Relaxed structures from a DFT study of the gas-phase protolysis SiH2Cl2 + N2H4 → SiH2ClNHNH2 + HCl

They can include metastable forms and fragments. Learned potentials proposed many of the starting structures.

A free molecule (1 Cl, 5 H, 2 N and 1 Si atoms, singlet), relaxed in ωB97X-D3(BJ):
9
pbc="F F F"
N -1.145 1.141 0.017
H -0.767 1.43 -0.881
H -0.782 1.757 0.735
N -0.758 -0.194 0.309
H -1.546 -0.821 0.264
Si 0.843 -0.733 0.093
H 0.899 -2.167 0.447
H 1.771 0.107 0.881
Cl 1.483 -0.522 -1.864

The reactants' complex (2 Cl, 6 H, 2 N and 1 Si atoms, singlet), relaxed in ωB97X-D3(BJ):
11
pbc="F F F"
Cl -2.044 -0.451 -0.485
Si -0.561 0.95 -0.885
H 0.602 0.419 -1.614
H -0.447 2.032 0.113
Cl -1.488 2.028 -2.433
N 0.903 -1.446 0.515
H 1.029 -1.983 1.367
H 0.13 -1.853 -0.001
N 0.538 -0.103 0.814
H -0.052 -0.024 1.64
H 1.387 0.431 0.969
